Relaxed point defects in Ag2ZnIn2S5 (Cm)

Each is one defect in a periodic cell, named by the atoms that it adds and removes. Nearby atoms may have rearranged, and its site needn't be the most stable one. Unless it was free, the lattice is the bulk crystal's, which may come from another functional.

Ge in place of one S atom (Ag10GeIn10S24Zn5, charge -2), relaxed in r2SCAN:
50
Lattice="1.6132 -7.9686 -5.6218 -10.4861 -1.9921 0.0204 3.2264 3.9843 -11.2435" pbc="T T T"
S -6.01 -4.02 -15.342
Zn 2.303 -1.972 -14.611
S -2.15 -3.949 -14.189
In -4.505 -3.961 -13.417
S 1.864 -3.936 -13.358
S 1.791 -0.015 -13.438
In -0.417 -3.978 -12.441
In -0.481 0.161 -12.279
S -4.804 -5.961 -11.981
S -4.856 -1.968 -11.981
Ag 3.142 0.077 -11.299
Ag -7.249 -5.88 -11.227
S -0.695 -5.981 -10.943
S -0.7 -2.064 -10.906
Ge -1.018 1.983 -10.594
Ag -3.099 -1.948 -10.16
Ag -3.092 -5.875 -10.13
Ag -3.447 2.021 -10.139
S -7.63 -7.92 -9.752
S -7.619 -3.917 -9.678
S -7.571 0.007 -9.626
Zn 0.712 -5.999 -8.979
Zn 0.688 -2.01 -8.98
Zn 0.721 1.971 -9.004
S -3.679 -7.87 -8.665
S -3.694 -3.923 -8.593
S -3.712 -0.023 -8.56
In -6.024 -7.987 -7.898
In -6.064 -3.988 -7.796
S 0.206 -4 -7.793
S 0.273 -0.064 -7.698
In -6.046 -0.037 -7.736
In -2.051 -3.972 -6.761
In -2.011 -0.016 -6.794
In -2.109 -8.165 -6.684
S -6.418 -6.018 -6.418
S -6.395 -2.035 -6.303
Ag 1.622 -4.019 -5.667
Ag -8.848 -2.008 -5.542
S -2.293 -5.938 -5.317
S -2.343 -1.979 -5.27
Ag -4.688 -6.041 -4.567
Ag -4.758 -2.013 -4.342
S -9.238 -4.044 -4.09
Zn -0.901 -2.005 -3.309
S -5.287 -4.104 -3.014
In -7.627 -4.011 -2.237
S -1.454 0.014 -2.235
S -8.183 -2.001 -0.886
Ag -0.132 -0.055 -0.065

Ge in place of one S atom (Ag10GeIn10S24Zn5), relaxed in r2SCAN:
50
Lattice="1.6132 -7.9686 -5.6218 -10.4861 -1.9921 0.0204 3.2264 3.9843 -11.2435" pbc="T T T"
S -6.036 -4 -15.371
Zn 2.304 -1.997 -14.597
S -2.104 -4.237 -14.16
In -4.548 -4.088 -13.444
S 1.788 -3.991 -13.425
S 1.85 -0.018 -13.379
In -0.42 -0.016 -12.419
In -0.41 -4.06 -12.334
S -4.841 -2.041 -12.057
S -4.863 -6.002 -11.943
Ag 3.172 -3.94 -11.291
Ag -7.266 -1.963 -11.182
Ag 3.206 3.901 -11.233
S -0.685 1.995 -10.95
S -0.639 -2.008 -10.911
S -0.763 -5.983 -10.814
Ag -3.066 -2.14 -10.311
Ag -3.102 2.098 -10.322
Ag -3.209 -5.751 -10.03
S -7.663 -7.914 -9.707
S -7.631 -3.986 -9.659
S 2.759 1.981 -9.684
Ge -3.701 -0.016 -8.981
Zn 0.693 -5.953 -8.928
Zn 0.722 -1.934 -8.866
Zn 0.656 1.922 -8.897
S -3.681 -7.885 -8.635
S -3.711 -3.736 -8.516
In -6.067 -7.925 -7.871
In -6.044 -0.021 -7.837
S 0.183 -3.96 -7.742
In -6.13 -3.922 -7.737
S 0.179 -0.002 -7.689
In -2.037 -7.94 -6.803
In -2.218 -0.004 -6.816
In -2.043 -3.93 -6.677
S -6.359 -5.977 -6.357
S -6.49 -1.967 -6.298
Ag -8.82 -5.974 -5.646
Ag 1.556 0.023 -5.577
S -2.391 -5.98 -5.269
S -2.346 -1.976 -5.184
Ag -4.81 -6.191 -4.353
Ag -4.783 -1.995 -4.449
S -9.242 -4.012 -4.087
Zn -0.894 -2.002 -3.31
S -5.292 -4.059 -2.999
In -7.672 -4.013 -2.227
S -1.383 0.012 -2.142
S -8.076 -1.981 -0.843

Ge in place of one S atom (Ag10GeIn10S24Zn5, charge -1, atomic moments summing to 0.6 μB), relaxed in r2SCAN:
50
Lattice="1.6132 -7.9686 -5.6218 -10.4861 -1.9921 0.0204 3.2264 3.9843 -11.2435" pbc="T T T"
S -6.002 -4.015 -15.351
Zn 2.32 -1.964 -14.601
S -2.102 -3.93 -14.187
In -4.49 -3.965 -13.437
S 1.772 -0.009 -13.427
S 1.866 -3.927 -13.328
In -0.412 -3.987 -12.396
In -0.521 0.096 -12.346
S -4.8 -5.971 -12.02
S -4.847 -1.98 -11.991
Ag 3.164 0.069 -11.309
Ag -7.224 -5.904 -11.191
S -0.701 -5.988 -10.918
S -0.703 -2.052 -10.902
Ge -0.934 1.992 -10.662
Ag -3.107 -5.857 -10.156
Ag -3.101 -1.984 -10.17
Ag -3.431 2.004 -10.029
S -7.638 -7.947 -9.734
S -7.615 -3.917 -9.691
S -7.695 0.007 -9.665
Zn 0.703 -2.013 -8.984
Zn 0.708 -6.005 -8.95
Zn 0.654 1.975 -8.814
S -3.686 -7.863 -8.694
S -3.692 -3.937 -8.592
S -3.719 -0.056 -8.574
In -6.024 -7.961 -7.897
In -6.062 -3.985 -7.807
S 0.212 -3.992 -7.792
In -6.102 -0.026 -7.807
S 0.232 -0.075 -7.68
In -2.044 -3.963 -6.768
In -2.054 -0.026 -6.76
In -2.129 -8.078 -6.738
S -6.425 -6.005 -6.415
S -6.401 -2.006 -6.35
Ag 1.618 -4.006 -5.662
Ag -8.825 -2.011 -5.556
S -2.277 -5.928 -5.312
S -2.365 -1.991 -5.257
Ag -4.673 -6.04 -4.601
Ag -4.791 -2.012 -4.369
S -9.253 -4.028 -4.09
Zn -0.912 -2.003 -3.314
S -5.311 -4.108 -3.053
In -7.645 -4.027 -2.251
S -1.439 0 -2.188
S -8.047 -2.001 -0.843
Ag -0.026 -0.037 -0.07

Ge in place of one S atom (Ag10GeIn10S24Zn5, charge +2), loosely relaxed in r2SCAN:
50
Lattice="1.6132 -7.9686 -5.6218 -10.4861 -1.9921 0.0204 3.2264 3.9843 -11.2435" pbc="T T T"
S 4.366 -2.046 -15.285
Zn 2.226 -1.862 -14.517
S -2.186 -3.977 -14.246
In -4.528 -3.962 -13.409
S 1.715 -3.839 -13.315
S 1.785 0.069 -13.294
In -0.623 -4.063 -12.387
In -0.483 0.004 -12.339
S -4.834 -5.974 -11.968
S -4.876 -1.997 -11.949
Ag 3.245 -4.287 -11.36
Ag 3.199 -0.043 -11.173
S -0.799 -2.031 -10.86
S -0.791 2.055 -10.864
S -0.811 -5.963 -10.833
Ag -3.176 -5.865 -10.077
Ag -3.231 -1.895 -10.064
Ag -3.216 1.871 -9.933
S -7.604 -4.151 -9.759
S -7.555 0.07 -9.671
S 2.743 -6.001 -9.643
Zn 0.724 -2.678 -9.271
Zn 0.778 2.735 -9.32
Zn 0.559 -6.021 -8.918
S -3.838 -7.88 -8.616
S -3.75 -3.926 -8.552
Ge 1.873 0.015 -8.562
S -3.455 -0.061 -8.355
In -6.043 -4.202 -7.776
In -5.804 0.109 -7.766
In -6.17 -8.049 -7.749
S 0.139 -4.08 -7.626
In -2.193 -7.893 -6.798
S -6.946 -2.009 -6.81
In -2.168 -3.914 -6.665
In -1.42 0.041 -6.67
S -6.545 -6.054 -6.296
Ag 1.605 -7.82 -5.73
Ag 1.16 0.046 -5.725
Ag 1.528 -3.985 -5.475
S -2.399 -5.949 -5.224
S -2.446 -1.944 -5.215
Ag -4.805 -5.972 -4.499
S 1.165 -1.933 -4.076
Ag -4.572 -2.007 -3.996
Zn -1.012 -1.982 -3.346
S -5.385 -4.064 -2.894
In -7.785 -3.991 -2.156
S -1.518 -0.018 -2.104
S -8.04 -2.042 -0.655

Ge in place of one S atom (Ag10GeIn10S24Zn5, charge +1, atomic moments summing to 0.7 μB), loosely relaxed in r2SCAN:
50
Lattice="1.6132 -7.9686 -5.6218 -10.4861 -1.9921 0.0204 3.2264 3.9843 -11.2435" pbc="T T T"
S -6.049 -3.97 -15.276
Zn 2.282 -1.938 -14.544
S -2.098 -4.017 -14.257
S 1.799 -3.972 -13.457
In -4.444 -3.983 -13.418
S 1.798 -0.013 -13.293
In -0.475 -4.041 -12.42
In -0.483 -0.034 -12.354
S -4.76 -6.028 -12.032
S -4.845 -2.026 -11.952
Ag -7.191 -6.261 -11.427
Ag 3.177 -0.045 -11.094
S -0.763 -2.052 -10.892
S -0.727 2.007 -10.898
S -0.799 -5.928 -10.825
Ag -3.196 -5.711 -10.08
Ag -3.177 -1.848 -10.092
S -7.581 -4.242 -9.946
S -7.414 0.184 -9.928
Ag -3.125 1.798 -9.938
S -7.711 -7.927 -9.6
Zn 0.911 2.215 -9.164
Zn 0.786 -2.229 -9.103
Zn 0.586 -5.93 -8.905
S -3.749 -7.787 -8.608
S -3.844 -3.843 -8.516
S -3.488 -0.088 -8.303
Ge 1.006 0.01 -8.04
In -6.235 -4.082 -7.897
In -5.963 0.024 -7.916
In -6.089 -7.972 -7.757
S 0.104 -3.97 -7.708
S -7.274 -1.989 -6.862
In -2.108 -7.935 -6.766
In -2.182 -3.929 -6.705
In -1.574 0.007 -6.537
S -6.518 -5.97 -6.345
Ag -8.781 -9.711 -5.751
Ag 1.517 -4.028 -5.617
Ag 1.026 -0.007 -5.42
S -2.36 -5.957 -5.246
S -2.445 -1.996 -5.154
Ag -4.779 -6.023 -4.533
S -9.314 -4.056 -4.006
Ag -4.611 -1.963 -3.922
Zn -0.996 -2.04 -3.266
S -5.363 -4.087 -2.947
In -7.735 -4.012 -2.129
S -1.453 0.014 -2.139
S -7.926 -2 -0.703
